Relaxed structures: amorphous Zn50W20Si18Ge12 oxide

A learned potential made each cell by melting and quenching, and DFT then relaxed it at 0 K.

A cell of the glass, with its volume free (Ge4O61Si7W7Zn18), relaxed in r2SCAN+rVV10:
97
Lattice="10.7645 0 0 0 10.7645 0 0 0 10.7645" pbc="T T T"
O 3.679 7.944 0.142
Si 0.128 8.122 0.061
Ge 2.85 4.169 0.209
O 9.645 4.002 0.475
O 9.846 7.023 0.628
W 1.741 1.343 0.737
Zn 7.9 7.072 0.735
O 8.111 0.781 0.797
O 10.709 1.335 0.929
Zn 0.137 5.37 0.99
O 5.366 10.205 0.986
O 6.579 5.53 1.176
O 1.166 8.176 1.362
O 2.749 2.978 1.544
O 3.548 5.523 1.691
Zn 3.114 7.524 1.994
Zn 7.08 10.472 2.004
Zn 9.746 2.79 2.162
Ge 5.229 5.583 2.248
O 7.476 8.488 2.181
O 2.263 0.511 2.251
O 5.151 1.93 2.605
O 0.358 4.248 2.588
O 7.872 2.698 2.711
O 5.157 7.278 2.839
Ge 0.616 8.128 3.119
Zn 3.037 3.958 3.249
O 10.386 9.584 3.176
Zn 3.697 0.932 3.36
O 5.115 4.29 3.422
Si 6.655 7.813 3.391
O 10.61 6.623 3.54
O 10.236 1.463 3.737
W 6.377 2.716 3.681
O 2.277 8.129 3.695
O 6.958 0.379 3.798
O 7.385 6.492 3.937
Si 0.44 5.112 3.977
O 2.066 5.31 4.271
O 2.751 2.421 4.464
W 10.524 0.002 4.647
O 6.398 8.776 4.641
O 4.396 10.48 4.659
O 7.244 4.105 4.773
Si 5.993 10.339 4.863
O 10.474 4.373 5.145
O 1.435 0.266 5.262
O 5.967 2.024 5.308
Si 7.113 5.604 5.301
Zn 2.59 6.845 5.269
O 0.03 8.771 5.528
O 5.588 5.987 5.822
O 9.206 0.098 5.897
Zn 2.982 9.839 6.009
Zn 7.74 1.382 6.061
O 3.832 8.081 6.078
W 2.446 2.222 6.246
O 8.264 5.862 6.406
O 6.484 10.55 6.439
Zn 9.447 4.269 6.662
O 1.233 6.71 6.845
O 0.804 2.349 6.924
O 3.222 3.657 6.914
O 3.381 0.861 6.974
Ge 5.058 7.22 6.992
O 8.123 2.843 7.16
W 0.386 8.23 7.227
Zn 7.814 9.399 7.365
O 1.607 9.479 7.512
O 6.531 7.911 7.604
Zn 5.143 0.5 7.773
O 9.377 8.248 7.851
Zn 4.363 4.475 8.133
Zn 7.98 6.681 8.111
Si 6.952 3.124 8.247
O 6.294 4.629 8.156
O 4.078 6.463 8.277
O 5.764 2.099 8.373
O 10.004 4.349 8.599
Zn 0.484 2.867 8.791
O 4.756 9.761 8.878
O 7.934 10.406 9.065
O 9.984 1.438 9.181
Zn 2.583 6.881 9.441
O 0.852 7.796 9.415
O 7.728 3.245 9.713
Si 8.955 4.347 9.847
O 8.139 5.786 9.799
O 1.897 2.807 10.086
O 4.344 4.257 10.089
W 9.14 0.277 10.203
Zn 6.204 4.891 10.174
O 2.172 0.133 10.353
O 6.527 8.019 10.364
W 5.08 9.026 10.46
O 1.735 5.477 10.587
O 10.103 9.543 10.664

A cell of the glass, with its volume free (Ge5O61Si6W7Zn18), relaxed in r2SCAN+rVV10:
97
Lattice="10.9132 0 0 0 10.9132 0 0 0 10.9132" pbc="T T T"
Zn 8.596 10.75 0.05
O 10.817 7.341 0.089
Zn 0.501 9.188 0.069
O 2.042 1.522 0.401
O 7.677 6.781 0.394
O 7.884 1.815 0.518
Ge 1.776 3.252 0.516
Zn 9.255 3.221 0.761
Zn 6.61 5.096 0.751
O 5.688 3.205 0.867
Zn 6.92 8.523 0.939
O 5.101 7.532 1.11
O 7.112 10.361 1.076
Zn 0.177 0.956 1.208
W 3.23 0.079 1.441
O 0.18 3.107 1.394
O 1.6 10.218 1.578
O 2.633 4.034 1.794
O 8.377 4.572 1.912
Zn 4.424 3.474 2.332
Zn 7.649 0.779 2.483
O 3.65 1.495 2.514
O 4.088 9.834 2.488
O 5.52 5.172 2.552
Ge 4.723 6.691 2.639
O 9.704 0.951 2.683
O 2.997 6.708 2.762
O 7.703 8.13 2.785
O 0.308 6.833 2.926
Zn 0.911 3.583 3.109
O 7.432 2.594 3.653
W 8.276 4.149 3.687
O 5.309 7.802 3.868
W 1.59 6.656 4.034
O 7.075 10.54 4
O 1.059 1.919 4.118
Ge 10.551 0.878 4.207
W 6.964 8.786 4.23
O 9.981 3.937 4.252
O 1.73 4.782 4.327
Zn 2.965 1.576 4.393
Zn 4.04 9.318 4.409
O 0.282 10.175 4.425
O 4.018 3.219 4.566
O 2.198 8.421 4.616
O 7.578 5.366 4.773
O 2.863 10.769 5.195
Si 1.568 9.778 5.316
O 3.605 6.099 5.407
O 8.086 8.212 5.452
O 9.509 1.197 5.57
O 0.54 6.603 5.618
Zn 0.295 4.627 5.825
O 5.435 9.215 5.834
W 3.582 4.412 5.897
Zn 7.88 6.54 6.489
O 2.063 3.916 6.785
O 1.155 9.497 6.84
Zn 0.198 7.781 7.08
O 4.81 4.257 7.156
Ge 9.781 1.048 7.293
O 6.054 7.032 7.339
O 10.294 4.117 7.372
O 9.272 7.668 7.602
W 5.423 8.733 7.635
O 7.764 4.991 7.658
O 0.518 1.403 7.754
O 3.598 8.166 7.785
O 8.521 2.133 7.879
O 7.172 9.411 7.865
O 9.577 10.339 7.906
Si 8.685 9.037 8.233
O 4.824 10.467 8.225
Zn 1.622 10.823 8.327
Zn 1.731 2.82 8.391
Zn 5.983 5.206 8.411
O 1.327 6.925 8.431
W 8.976 3.851 8.555
O 3.071 1.361 8.704
Si 2.471 7.945 8.945
Si 4.426 0.686 9.286
O 1.85 9.337 9.516
O 5.711 1.62 9.62
O 9.576 5.575 9.586
O 5.519 8.295 9.616
O 7.293 3.735 9.797
Zn 0.663 5.765 9.831
O 9.935 3.108 9.896
O 1.669 4.09 9.894
O 8.734 8.724 9.853
O 5.319 5.654 10.157
O 3.163 7.198 10.227
Si 4.771 7.141 10.446
Ge 9.159 7.054 10.459
Si 6.597 2.508 10.657
O 10.411 10.802 10.73
O 4.12 10.85 10.757

A cell of the glass, with its volume free (Ge4O65Si7W8Zn19), relaxed in r2SCAN+rVV10:
103
Lattice="11.2279 0 0 0 11.2279 0 0 0 11.2279" pbc="T T T"
O 9.785 1.481 0.137
O 2.787 4.27 0.174
Ge 1.401 6.991 0.601
Zn 9.229 8.72 0.684
O 9.538 6.867 0.964
O 0.653 8.51 1.018
Zn 7.968 5.106 1.158
O 6.288 5.885 1.226
O 1.958 2.175 1.31
Zn 3.974 8.59 1.305
Zn 11.202 1.761 1.495
O 0.1 3.926 1.547
O 0.304 11.028 1.731
W 2.151 4.142 1.934
O 1.896 6.046 2.004
Si 1.202 9.715 2.04
O 2.776 9.797 2.002
O 8.715 9.924 2.125
Si 5.998 6.75 2.53
O 6.801 8.176 2.473
O 8.818 4.191 2.626
O 4.419 7.177 2.606
O 3.686 3.867 2.757
Zn 10.091 10.965 3.023
W 10.483 4.241 3.248
Si 7.663 9.312 3.22
O 10.452 2.08 3.34
O 0.623 9.254 3.532
O 1.304 3.973 3.625
O 10.609 5.991 3.601
O 6.68 10.518 3.723
O 6.488 5.954 3.886
Zn 3.393 6.813 4.182
O 8.532 8.69 4.45
O 2.407 1.475 4.545
O 6.964 1.821 4.624
Zn 3.015 3.265 4.581
Zn 9.918 7.363 4.672
O 9.952 0.086 4.86
Si 6.478 0.282 4.988
O 10.362 3.733 5.076
Si 1.128 9.121 5.087
Ge 10.253 1.832 5.166
O 2.423 8.154 5.168
O 3.281 5.243 5.279
O 4.953 0.425 5.541
O 5.144 7.491 5.553
O 7.586 4.359 5.804
W 6.394 6.171 5.767
O 11.018 8.578 5.843
O 1.523 10.506 5.781
Si 1.842 0.853 5.878
Si 7.412 2.724 5.93
Zn 9.058 10.004 5.919
O 7.333 10.874 6.22
O 0.439 1.66 6.306
O 8.888 2.136 6.319
O 3.984 3.13 6.353
O 10.174 6.394 6.513
Zn 9.539 4.571 6.629
O 7.672 7.008 6.56
Zn 3.746 8.279 6.655
Ge 4.637 1.567 6.878
O 5.427 5.314 7.037
O 6.335 2.386 7.107
W 3.156 4.828 7.129
O 2.845 0.96 7.2
O 1.532 4.202 7.262
O 2.984 6.572 7.649
O 9.272 9.222 7.689
W 10.276 7.746 7.757
Zn 6.727 10.749 8
Zn 0.348 2.676 8.081
O 10.1 3.867 8.284
O 3.516 9.144 8.291
O 5.068 0.624 8.4
O 6.32 8.934 8.441
O 0.603 8.12 8.486
O 10.579 0.845 8.744
Zn 5.88 4.527 8.724
Zn 3.276 10.919 8.705
O 3.898 4.298 8.788
Zn 2.409 7.846 9.089
O 9.53 6.806 9.158
Zn 8.685 3.558 9.364
O 7.715 0.451 9.507
O 1.643 2.601 9.55
Zn 6.065 1.762 9.67
O 5.484 6.392 9.732
O 6.909 3.43 9.789
W 9.493 0.342 10.024
W 6.102 8.102 9.991
O 2.562 0.237 10.444
Zn 3.834 5.493 10.4
O 9.91 9.93 10.542
O 0.527 6.077 10.621
O 4.453 2.199 10.703
Ge 10 6.053 10.726
O 7.675 8.133 10.738
W 2.696 1.972 10.816
O 9.13 4.582 10.936
O 2.903 7.271 10.919
O 5.079 9.082 11.069

A cell of the glass, with its volume free (Ge5O64Si7W7Zn19), relaxed in r2SCAN+rVV10:
102
Lattice="11.0765 0 0 0 11.0765 0 0 0 11.0765" pbc="T T T"
Zn 8.784 0.73 0.028
Zn 7.301 3.482 0.277
O 0.487 8.423 0.292
O 8.531 6.702 0.38
O 0.394 4.227 0.694
Zn 2.159 4.715 0.706
O 5.495 3.277 0.908
W 4.261 1.972 0.965
O 4.926 6.482 1.004
O 9.015 3.423 1.077
O 3.405 8.759 1.113
O 4.599 0.252 1.24
O 2.587 2.558 1.333
O 2.359 6.345 1.723
Si 3.723 7.256 1.692
O 8.206 0.665 1.793
Zn 0.84 7.612 1.922
W 8.454 6.99 2.128
O 8.022 8.682 2.292
Zn 9.158 2.15 2.54
Zn 1.565 1.479 2.604
Zn 3.905 9.974 2.589
O 10.14 6.751 2.752
Zn 7.478 10.418 2.87
O 4.648 2.119 3.003
O 7.209 6.067 3.051
O 4.146 7.684 3.239
O 2.172 10.778 3.161
O 10.887 1.839 3.339
O 4.157 4.707 3.711
O 1.236 8.238 3.734
O 5.526 10.346 3.709
Zn 5.427 6.273 3.787
O 2.264 2.797 3.963
O 8.221 2.928 4.04
W 3.971 3.076 4.361
Ge 1.305 9.968 4.497
O 10.583 10.022 4.494
Zn 11.028 7.015 4.609
Zn 2.867 7.446 4.825
O 7.763 10.287 4.845
Ge 0.021 1.872 5.084
O 5.814 3.567 5.246
O 1.518 5.956 5.309
O 4.419 1.179 5.389
W 5.799 11.067 5.375
O 1.284 0.728 5.549
W 7.497 3.177 5.611
O 4.536 6.666 5.594
O 9.517 7.176 5.637
Ge 9.335 10.565 5.594
O 6.957 1.347 5.79
O 9.605 1.25 5.825
O 2.347 9.233 5.75
O 0.196 3.443 5.879
O 8.223 4.855 5.867
Ge 1.589 4.488 6.22
O 3.062 3.472 6.274
Si 8.418 6.405 6.445
O 6.938 7.065 6.406
O 5.55 9.948 6.716
Zn 2.37 1.695 6.906
O 9.488 9.698 7.107
W 5.305 6.403 7.258
O 7.915 2.867 7.579
O 5.931 4.818 7.585
Zn 2.149 9.703 7.561
O 3.238 0.294 7.82
O 3.49 6.137 7.915
O 1.316 4.852 7.984
O 8.779 6.087 8.023
O 7.78 0.223 8.079
O 5.661 1.676 8.147
O 0.583 10.743 8.133
Si 7.239 1.681 8.51
Si 8.862 10.165 8.523
O 1.27 2.149 8.643
Zn 6.08 9.263 8.598
Zn 10.669 5.58 8.707
O 5.588 7.44 8.704
Zn 7.909 4.474 8.768
Ge 4.448 0.723 8.958
Si 2.528 5.46 8.999
O 10.648 7.542 9.045
O 2.094 8.719 9.205
O 7.936 9.006 9.175
W 0.571 0.775 9.519
O 9.77 4.193 9.68
Zn 8.748 7.337 9.656
O 4.885 10.284 9.708
O 9.778 10.837 9.703
Si 0.894 7.87 9.936
O 1.598 6.362 9.985
O 7.547 1.894 10.071
O 3.323 4.579 10.103
O 3.992 1.851 10.214
O 6.853 4.913 10.215
O 1.822 0.126 10.598
Zn 3.169 9.654 10.558
Zn 5.107 5.241 10.688
O 10.549 1.873 10.772
Si 10.262 3.51 11.075

A cell of the glass, with its volume free (Ge4O62Si6W8Zn18), relaxed in r2SCAN+rVV10:
98
Lattice="10.9865 0 0 0 10.9865 0 0 0 10.9865" pbc="T T T"
O 5.454 2.152 0.223
O 10.646 1.872 0.311
O 5.248 6.942 0.415
W 7.262 7.604 0.408
O 7.975 0.692 0.535
O 9.14 7.905 0.562
Ge 3.765 9.918 0.673
W 3.854 1.661 0.85
O 10.387 10.263 0.954
Ge 9.572 0.8 1.219
O 2.482 0.147 1.25
O 6.952 3.999 1.356
Si 10.169 8.754 1.521
O 2.469 6.335 1.586
O 0.698 8.172 1.607
O 6.724 8.823 1.596
Zn 6.857 10.793 1.783
O 4.938 10.967 1.76
O 3.491 8.839 2.079
O 7.416 6.418 2.254
Zn 4.393 7.092 2.272
O 3.765 2.499 2.437
Zn 1.738 9.688 2.52
Si 6.662 5.007 2.612
O 10.584 5.987 2.848
O 9.428 1.127 2.924
O 5.079 5.309 2.877
W 1.345 6.325 3.014
O 9.503 8.818 3.015
Zn 8.941 6.933 3.36
Zn 4.872 10.059 3.527
Zn 8.64 2.772 3.68
Zn 3.855 3.974 3.668
O 6.817 10.737 3.712
O 2.137 4.941 3.803
O 7.352 4.249 3.86
O 4.967 8.155 3.993
O 0.804 10.499 4.043
O 1.64 7.698 4.145
Zn 9.81 10.45 4.136
O 10.253 3.655 4.307
O 3.365 10.756 4.582
Si 7.29 0.357 5.127
O 7.587 1.949 5.138
O 8.326 6.685 5.16
O 4.634 3.242 5.36
W 1.88 0.122 5.483
Zn 6.564 3.56 5.544
Ge 4.835 7.613 5.589
O 0.36 1.368 5.703
O 8.647 10.601 5.714
O 5.458 5.938 5.845
W 10.918 3.172 5.883
O 6.011 0.064 6.077
Zn 1.573 7.873 6.069
O 1.295 4.177 6.224
O 3.369 7.403 6.53
O 2.704 1.443 6.57
W 7.294 6.472 6.555
O 6.219 8.166 6.611
O 1.662 9.797 6.644
Ge 3.918 2.672 6.846
O 0.034 7.186 6.881
O 7.309 4.688 7.019
O 9.64 3.359 7.088
Zn 3.985 5.739 7.378
Si 5.658 0.29 7.633
Zn 8.774 10.596 7.747
O 5.079 1.799 7.844
O 3.487 4.01 7.863
O 8.234 7.092 7.898
O 4.603 10.072 7.941
O 7.026 0.247 8.52
Zn 8.743 4.273 8.512
W 10.3 7.397 8.51
O 9.615 9.088 8.511
Zn 5.571 8.53 8.558
O 9.839 1.078 8.658
O 5.129 6.659 8.719
O 0.827 3.096 8.885
O 9.891 5.698 9.038
Zn 3.032 10.272 9.04
O 1.435 0.267 9.242
W 0.281 1.558 9.563
Zn 2.506 4.011 9.562
O 0.686 7.668 9.595
O 7.673 3.323 9.823
O 6.929 8.522 9.923
Zn 6.91 1.487 10.042
O 3.043 5.81 10.037
Si 4.65 6.035 10.154
O 5.312 4.556 10.281
O 3.264 8.778 10.35
O 4.212 0.17 10.396
O 7.51 5.861 10.598
O 2.676 2.573 10.815
Si 6.858 4.361 10.764
Zn 2.022 7.379 10.927

A cell of the glass, with its volume free (Ge5O64Si7W7Zn19), relaxed in r2SCAN+rVV10:
102
Lattice="11.0975 0 0 0 11.0975 0 0 0 11.0975" pbc="T T T"
Zn 8.1 1.88 0.136
O 0.562 4.949 0.145
Zn 6.519 7.867 0.148
Ge 1.463 7.585 0.2
O 10.812 7.339 0.252
O 7.315 3.502 0.435
O 4.126 10.759 0.355
O 2.94 3.92 0.495
O 7.445 6.166 0.451
Zn 9.51 8.773 0.575
Zn 4.998 1.401 0.654
Si 6.583 4.831 0.842
O 2.119 9.077 0.783
O 7.622 9.288 0.928
O 4.778 7.984 1.022
O 6.79 0.805 1.063
Si 1.827 4.941 1.156
O 2.381 6.471 1.201
O 0.895 1.698 1.337
W 3.844 9.422 1.484
Si 7.018 10.514 1.835
O 4.091 1.786 2.335
Zn 2.302 2.457 2.3
O 6.1 4.79 2.405
O 10.267 9.042 2.364
O 5.565 10.121 2.495
O 1.675 4.369 2.648
O 8.063 10.865 3.027
Zn 5.129 3.215 3.221
O 3.259 9.583 3.209
Zn 5.219 6.049 3.491
Zn 4.497 0.366 3.765
O 8.12 8.036 3.972
W 10.033 8.598 4.038
O 4.068 4.628 4.063
O 2.285 6.645 4.223
O 10.493 6.928 4.255
O 5.702 1.786 4.413
O 2.391 2.747 4.441
O 5.205 7.698 4.387
Si 8.066 10.946 4.632
W 2.248 4.93 4.666
Zn 3.224 8.307 4.694
O 0.594 9.272 4.79
Ge 6.727 8.355 4.962
O 0.527 4.531 5.123
O 3.101 0.175 5.244
O 0.171 1.134 5.177
O 9.29 10.016 5.161
O 6.679 10.152 5.187
O 8.138 1.312 5.264
W 1.881 1.457 5.565
O 7.263 3.912 5.638
Ge 6.371 2.39 5.915
Zn 10.746 5.933 6.074
Zn 9.751 1.809 6.172
O 2.735 4.948 6.427
O 2.349 8.173 6.447
Si 0.908 8.914 6.352
O 8.921 5.897 6.598
O 6.998 7.684 6.578
O 4.901 3.082 6.767
Si 8.109 4.531 6.91
O 10.806 7.971 6.866
O 1.944 2.14 7.195
O 9.231 3.361 7.234
O 1.201 10.315 7.251
Zn 6.518 10.608 7.274
O 6.62 1.363 7.363
Zn 4.731 4.836 7.395
Zn 8.907 7.779 7.463
O 5.123 9.444 7.607
O 4.513 6.701 7.67
O 10.054 0.882 7.932
Ge 5.761 7.885 7.915
O 8.322 9.721 7.866
Zn 1.862 3.905 8.127
O 7.024 4.806 8.102
O 0.35 5.296 8.186
Zn 2.729 7.221 8.151
O 3.743 0.546 8.41
Zn 5.075 2.016 8.409
W 2.342 10.653 8.71
Zn 10.014 2.913 8.909
O 3.488 4.509 9.026
W 9.077 10.914 9.022
O 9.476 7.055 9.225
O 2.915 9.097 9.218
O 6.71 7.602 9.338
O 0.8 2.848 9.504
Zn 7.678 5.78 9.603
O 1.497 6.978 9.627
O 7.615 0.568 9.671
W 10.737 5.862 9.774
O 9.472 4.571 9.91
O 1.362 0.221 10.063
O 9.986 9.867 10.146
O 4.706 2.519 10.227
Si 4.092 4.019 10.432
O 9.858 1.489 10.497
Ge 0.524 1.697 10.787
O 5.232 5.024 10.986
